Relaxed structures from a DFT study of interstitial O in a stack of amorphous Al2O3 between W(110) electrodes

They can include metastable forms and reference structures, such as a clean host or a free molecule. Learned potentials proposed many of the starting structures, and made any amorphous part.

A periodic cell (Al66O100W80), relaxed in r2SCAN:
246
Lattice="10.3903 0 0 -0.9665 10.9352 0 0.3801 0.9624 27.1778" pbc="T T T"
W 4.603 2.224 -0.002
W 6.963 4.432 0.021
W 1.951 2.977 0.086
W 4.347 5.019 0.139
W 6.818 7.125 0.106
W 1.335 8.544 0.096
W 6.42 9.901 0.134
W 2.178 0.228 0.163
W 0.707 1.987 2.217
W 8.458 2.641 2.164
W 3.103 3.995 2.237
W 0.437 4.741 2.179
W 8.205 5.381 2.188
W 2.882 6.768 2.228
W 0.209 7.432 2.199
W 7.969 8.102 2.243
W 5.276 8.814 2.244
W 2.658 9.466 2.236
W 7.719 10.851 2.216
W 6.024 0.617 2.27
W 3.399 1.26 2.288
W 5.797 3.337 2.25
W 5.536 6.093 2.274
W -0.046 10.179 2.271
W 9.646 3.682 4.449
W 7.002 4.357 4.445
W 1.665 5.737 4.448
W 2.155 0.259 4.489
W 9.885 0.953 4.484
W 7.24 1.618 4.468
W 4.579 2.313 4.48
W 1.905 2.996 4.462
W 4.32 5.061 4.474
W 9.399 6.422 4.473
W 6.745 7.106 4.473
W 4.08 7.789 4.486
W 1.421 8.462 4.481
W 9.162 9.152 4.495
W 6.508 9.828 4.497
W 3.849 10.506 4.508
W 6.056 0.6 6.748
W 3.366 1.295 6.726
W 0.736 1.957 6.737
W 8.457 2.66 6.712
W 5.788 3.334 6.663
W 3.135 4.01 6.679
W 0.465 4.714 6.685
W 8.181 5.427 6.671
W 5.533 6.057 6.687
W 2.861 6.768 6.724
W 0.207 7.458 6.745
W 7.963 8.14 6.747
W 5.316 8.8 6.75
W 2.634 9.496 6.735
W 7.735 10.851 6.747
W 0 10.164 6.766
W 9.604 3.758 8.799
W 1.728 5.654 8.834
W 9.896 0.872 8.928
W 7.195 1.703 8.914
W 4.566 2.226 8.924
W 1.921 3.04 8.928
W 6.986 4.311 8.899
W 4.305 5.005 8.878
W 9.459 6.449 8.939
W 4.071 7.672 8.945
W 3.846 10.473 8.916
W 6.795 7.091 8.959
W 9.159 9.189 9.035
W 6.541 9.767 9.02
W 1.288 11.1 9.023
W 1.52 8.488 9.061
O 0.202 2.506 10.114
O 2.934 1.836 10.317
O 0.811 6.856 10.287
O 8.26 0.562 10.368
O 5.055 9.981 10.454
Al 5.69 3.473 11.122
Al 5.293 6.435 11.13
Al 8.122 4.963 11.176
Al 7.823 7.718 11.286
O 8.614 9.295 11.285
Al 6.136 0.46 11.612
Al 2.162 7.065 11.593
Al 2.014 10.075 11.641
Al 0.138 2.765 11.846
O 6.382 5.005 12.105
O 3.729 6.108 12.113
O 8.778 6.46 12.141
Al 8.063 10.761 12.134
Al 3.056 1.881 12.196
O 6.348 2.161 12.192
O 9.432 4.083 12.168
O 1.774 3.2 12.305
O 4.227 3.351 12.343
O 3.489 11.132 12.367
O 1.019 11.362 12.427
O 9.933 1.289 12.498
O 6.236 7.487 12.551
O 1.644 8.56 12.62
O 6.373 10.459 12.645
O 1.35 5.842 12.661
Al 2.784 4.641 12.83
Al 10.054 5.552 12.971
Al 5.944 8.996 13.498
Al 5.371 2.618 13.695
Al 6.17 5.828 13.679
Al 0.78 0.537 13.752
O 8.868 10.274 13.872
O 4.305 9.289 14.116
O 3.698 1.73 14.242
Al 0.935 8.544 14.294
Al 3.754 11.057 14.419
O 6.131 1.218 14.588
O 0.884 2.188 14.583
O 5.655 4.172 14.585
O 2.929 4.351 14.592
O 9.979 5.098 14.675
O 4.914 6.621 14.754
O 0.928 10.248 14.838
O 8.21 3.083 14.907
O 7.476 5.989 14.905
O 9.751 7.843 14.925
O 6.944 8.609 14.902
Al 9.943 3.333 15.054
Al 8.58 9.216 15.233
O 2.137 7.715 15.28
Al 3.861 7.973 15.255
Al 2.588 2.661 15.382
Al 7.488 1.558 15.753
Al 7.084 4.268 15.821
Al 4.176 4.956 15.837
Al 9.154 6.309 15.811
Al 6.322 7.238 15.998
O 3.394 10.579 16.203
O 9.242 1.289 16.4
Al 1.621 10.501 16.511
O 2.036 1.254 16.67
O 0.367 3.445 16.688
O 3.597 3.419 16.732
O 4.935 8.34 16.655
O 6.213 10.968 16.744
O 6.622 2.788 16.763
O 5.872 5.465 16.782
O 3.282 6.155 16.907
O 8.782 9.673 16.928
Al 0.399 1.725 17.148
O 8.383 4.933 17.051
Al 1.726 7.203 17.054
O 7.743 7.302 17.147
O 0.18 6.221 17.155
Al 4.83 10.028 17.227
O 1.294 8.988 17.346
Al 9.978 4.61 17.733
Al 7.771 11.065 17.763
Al 6.977 5.809 18.212
Al 8.513 8.516 18.324
Al 3.445 3.114 18.45
Al 6.479 2.568 18.452
Al 3.81 6.371 18.644
O 10.391 0.866 18.654
O 2.38 7.394 18.823
O 7.827 1.498 18.899
O 4.811 2.019 18.899
O 5.523 6.753 19.04
O 7.412 9.755 19.015
O 4.708 10.234 18.992
O 6.718 4.229 19.147
O 1.873 10.755 19.106
O 9.829 3.725 19.213
Al 1.446 8.906 19.21
O 1.954 2.583 19.259
O 3.581 4.704 19.262
O -0.316 8.328 19.33
O 7.988 6.968 19.598
Al 1.458 0.894 19.698
Al 3.592 11.363 19.775
Al 8.943 2.175 20.158
Al 6.331 10.467 20.283
Al 0.816 3.749 20.437
Al 9.599 7.04 20.443
Al 6.36 7.279 20.491
Al 6.606 4.148 20.91
O 0.163 5.552 20.871
Al 3.654 4.741 21.064
O 1.872 8.845 21.052
O 5.148 11.673 21.096
O 10.434 2.334 21.151
O 0.163 10.964 21.212
O 7.711 11.502 21.211
O 3.695 0.755 21.32
O 7.759 2.941 21.313
O 3.785 6.458 21.27
O 6.149 8.855 21.272
O 4.985 3.593 21.373
O 6.704 5.825 21.507
O 2.23 3.862 21.57
Al 2.779 7.65 22.043
Al 1.661 10.402 21.954
Al 4.84 1.911 22.12
O 9.441 7.42 22.169
Al 10.32 0.879 22.295
Al 7.489 1.358 22.438
Al -0.006 5.86 22.661
O 3.857 8.89 22.816
O 1.583 6.785 23.125
Al 5.751 9.081 23.106
Al 7.269 6.001 23.167
O 6.149 2.088 23.347
Al 2.192 3.188 23.264
O 8.755 5.088 23.338
O 9.034 10.206 23.34
O 1.244 1.638 23.427
O 3.721 2.213 23.511
Al 8.905 8.463 23.528
O 6.457 10.672 23.464
O 8.969 1.843 23.594
O 0.661 4.434 23.628
O 7.171 7.784 23.566
O 1.739 10.239 23.732
O 3.139 4.607 24.024
O 5.825 5.649 24.089
Al 9.422 3.595 24.275
Al 3.346 9.546 24.439
Al 7.894 11.055 24.541
Al 1.854 5.7 24.573
Al 5.033 1.953 24.748
O 5.071 8.658 24.837
Al 0.811 11.476 24.769
O 9.645 7.695 24.936
Al 4.604 4.676 25.032
O 3.986 11.107 25.074
Al 5.832 7.098 25.219
O 9.486 11.403 25.494
O 10.533 3.227 25.682
O 8.27 4.051 25.814
O 2.75 8.533 25.834
O 7.747 9.68 25.877
W 9.846 7.316 26.778
W 10.356 1.825 27.113
W 9.985 4.624 27.133
W 2.051 6.649 27.086
W 4.47 8.673 27.149
W 9.549 10.084 27.14
W 4.236 11.427 27.097
W 7.589 2.568 27.155

A periodic cell (Al66O100W80), relaxed in r2SCAN:
246
Lattice="10.3903 0 0 -0.9665 10.9352 0 0.3801 0.9624 27.1778" pbc="T T T"
W 4.663 2.241 0.007
W 1.905 2.97 0.016
W 9.666 3.672 -0.001
W 6.841 7.115 0.098
W 1.361 8.535 0.106
W 6.468 9.898 0.136
W 2.259 0.197 0.182
W 4.374 5.008 0.155
W 0.755 1.997 2.209
W 8.49 2.647 2.175
W 5.842 3.332 2.234
W 0.48 4.738 2.178
W 8.24 5.38 2.173
W 2.914 6.766 2.233
W 0.245 7.434 2.202
W 8.007 8.102 2.231
W 5.313 8.814 2.243
W 7.756 10.866 2.205
W 6.066 0.618 2.261
W 3.43 1.271 2.265
W 3.148 4.006 2.25
W 5.581 6.092 2.266
W 2.694 9.463 2.25
W -0.012 10.187 2.253
W 9.678 3.68 4.448
W 7.034 4.356 4.44
W 1.696 5.741 4.449
W 2.189 0.261 4.482
W 9.918 0.949 4.48
W 7.276 1.616 4.46
W 4.618 2.311 4.476
W 1.94 2.997 4.46
W 4.355 5.055 4.465
W 9.431 6.418 4.469
W 6.777 7.104 4.469
W 4.117 7.785 4.483
W 1.449 8.465 4.48
W 9.191 9.151 4.491
W 6.541 9.826 4.493
W 3.881 10.509 4.499
W 6.086 0.598 6.744
W 3.397 1.295 6.72
W 0.766 1.956 6.732
W 8.486 2.658 6.709
W 5.817 3.331 6.657
W 3.166 4.009 6.674
W 0.494 4.711 6.683
W 8.211 5.425 6.667
W 5.563 6.057 6.686
W 2.891 6.765 6.721
W 0.236 7.455 6.745
W 7.993 8.14 6.743
W 5.344 8.799 6.743
W 2.664 9.494 6.732
W 7.764 10.85 6.743
W 0.029 10.162 6.762
W 9.629 3.754 8.794
W 1.757 5.653 8.831
W 9.922 0.869 8.924
W 7.219 1.699 8.911
W 4.589 2.222 8.923
W 1.947 3.037 8.924
W 7.015 4.308 8.895
W 4.333 5.002 8.877
W 9.487 6.447 8.937
W 3.873 10.471 8.906
W 6.823 7.086 8.955
W 4.105 7.674 8.951
W 9.182 9.187 9.034
W 6.566 9.765 9.016
W 1.312 11.097 9.017
W 1.55 8.489 9.062
O 0.225 2.505 10.111
O 2.953 1.832 10.316
O 0.836 6.848 10.286
O 8.282 0.554 10.363
O 5.066 9.96 10.451
Al 5.696 3.478 11.116
Al 5.301 6.425 11.127
Al 8.128 4.963 11.175
Al 7.837 7.717 11.283
O 8.624 9.295 11.287
Al 6.13 0.457 11.598
Al 2.172 7.062 11.6
Al 2.007 10.068 11.635
Al 0.144 2.763 11.841
O 6.386 5.004 12.106
O 3.735 6.106 12.123
O 8.786 6.458 12.143
Al 8.062 10.763 12.124
Al 3.06 1.875 12.194
O 6.348 2.158 12.184
O 9.439 4.08 12.168
O 1.778 3.193 12.314
O 4.229 3.35 12.344
O 3.486 11.134 12.361
O 1.018 11.358 12.426
O 9.933 1.291 12.499
O 6.236 7.484 12.549
O 1.641 8.556 12.624
O 6.371 10.461 12.637
O 1.356 5.838 12.667
Al 2.79 4.635 12.835
Al 10.06 5.548 12.969
Al 5.94 8.997 13.487
Al 0.775 0.534 13.747
Al 5.372 2.619 13.688
Al 6.156 5.829 13.678
O 8.862 10.273 13.868
O 4.299 9.291 14.105
O 3.694 1.727 14.243
Al 0.923 8.541 14.294
Al 3.749 11.057 14.408
O 6.126 1.214 14.578
O 0.877 2.18 14.598
O 5.647 4.172 14.58
O 2.925 4.347 14.6
O 9.972 5.097 14.674
O 4.899 6.624 14.757
O 0.914 10.245 14.838
O 8.198 3.085 14.907
O 7.462 5.992 14.907
O 9.74 7.841 14.927
O 6.931 8.611 14.9
Al 9.932 3.333 15.048
Al 3.85 7.983 15.246
Al 8.568 9.216 15.227
O 2.127 7.718 15.286
Al 2.589 2.657 15.385
Al 7.473 1.554 15.747
Al 7.067 4.267 15.818
Al 9.14 6.306 15.805
Al 4.16 4.959 15.851
Al 6.302 7.241 15.995
O 3.382 10.575 16.194
O 9.222 1.271 16.379
Al 1.613 10.493 16.505
O 2.034 1.248 16.679
O 0.338 3.436 16.693
O 4.917 8.343 16.651
O 6.192 10.97 16.747
O 6.599 2.784 16.753
O 3.576 3.42 16.75
O 5.848 5.459 16.778
O 3.255 6.146 16.926
O 8.761 9.663 16.925
Al 0.381 1.707 17.112
O 8.357 4.932 17.054
Al 1.706 7.204 17.058
O 0.159 6.218 17.153
O 7.708 7.299 17.158
Al 4.811 10.027 17.226
O 1.277 8.99 17.353
Al 9.953 4.607 17.731
Al 7.755 11.061 17.758
Al 6.942 5.806 18.209
Al 8.488 8.512 18.321
Al 6.441 2.563 18.439
Al 3.41 3.112 18.469
O 10.379 0.854 18.622
Al 3.764 6.359 18.666
O 2.343 7.39 18.838
O 7.799 1.505 18.891
O 4.78 2.017 18.91
O 5.478 6.752 19.033
O 7.389 9.754 19.014
O 4.689 10.239 18.994
O 6.661 4.224 19.141
O 1.866 10.74 19.123
O 9.792 3.737 19.218
Al 1.417 8.899 19.224
O 1.93 2.576 19.298
O 3.518 4.698 19.295
O -0.344 8.316 19.326
O 7.952 6.965 19.607
Al 1.438 0.875 19.668
Al 3.574 11.363 19.799
Al 8.878 2.203 20.158
Al 6.285 10.459 20.266
Al 9.569 7.034 20.446
Al 0.766 3.74 20.456
Al 6.32 7.296 20.469
Al 6.516 4.147 20.902
O 0.118 5.541 20.902
Al 3.564 4.738 21.102
O 1.813 8.833 21.089
O 5.101 11.657 21.097
O 10.354 2.343 21.155
O 0.117 10.949 21.176
O 7.658 11.505 21.205
O 3.648 0.757 21.339
O 7.681 2.946 21.309
O 3.697 6.45 21.294
O 6.093 8.861 21.264
O 4.9 3.588 21.395
O 6.597 5.833 21.478
O 2.137 3.87 21.643
Al 1.606 10.407 21.966
Al 2.709 7.634 22.09
Al 10.265 0.856 22.243
Al 4.754 1.921 22.156
O 9.424 7.448 22.16
Al 7.415 1.338 22.42
Al -0.072 5.871 22.687
O 3.802 8.876 22.844
Al 7.162 6.041 23.124
Al 5.716 9.086 23.111
O 8.647 5.113 23.218
O 1.51 6.719 23.166
O 1.175 1.613 23.343
O 6.097 2.104 23.335
Al 2.124 3.163 23.334
O 8.997 10.229 23.342
O 7.144 7.806 23.523
Al 8.87 8.479 23.517
O 6.424 10.683 23.46
O 8.895 1.875 23.595
O 3.656 2.186 23.579
O 0.501 4.363 23.805
O 1.705 10.284 23.756
Al 9.193 3.631 24.127
O 3.045 4.597 24.06
O 5.739 5.682 24.069
Al 3.327 9.57 24.459
Al 7.86 11.077 24.558
Al 1.753 5.667 24.655
Al 0.751 11.553 24.725
Al 5.041 1.968 24.773
O 5.075 8.673 24.841
O 9.637 7.664 24.888
Al 4.531 4.705 25.05
O 3.991 11.123 25.067
Al 5.795 7.098 25.242
O 9.471 11.447 25.51
O 8.403 4.078 25.707
O 1.797 2.292 25.849
O 2.769 8.526 25.836
O 7.761 9.679 25.86
W 9.869 7.373 26.735
W 10.334 1.861 27.111
W 7.692 2.569 27.128
W 2.07 6.645 27.09
W 9.58 10.077 27.148
W 4.251 11.441 27.109
W 7.401 5.397 27.167
W 4.484 8.688 27.152
